Relaxed crystal structures

ScCo (Pm-3m), relaxed in PBE:
{"group": "Pm-3m", "cell": {"a": 3.123}, "sites": [["Co", "1a", 0, 0, 0], ["Sc", "1b", 0.5, 0.5, 0.5]]}

SrMg (Pm-3m), relaxed in PBE:
{"group": "Pm-3m", "cell": {"a": 4.186}, "sites": [["Mg", "1a", 0, 0, 0], ["Sr", "1b", 0.5, 0.5, 0.5]]}

TiZn (Pm-3m), relaxed in PBE:
{"group": "Pm-3m", "cell": {"a": 3.145}, "sites": [["Zn", "1a", 0, 0, 0], ["Ti", "1b", 0.5, 0.5, 0.5]]}

TiV (Pm-3m), relaxed in PBE:
{"group": "Pm-3m", "cell": {"a": 3.162}, "sites": [["V", "1a", 0, 0, 0], ["Ti", "1b", 0.5, 0.5, 0.5]]}

CaY (Pm-3m), relaxed in PBE:
{"group": "Pm-3m", "cell": {"a": 4.151}, "sites": [["Ca", "1a", 0, 0, 0], ["Y", "1b", 0.5, 0.5, 0.5]]}
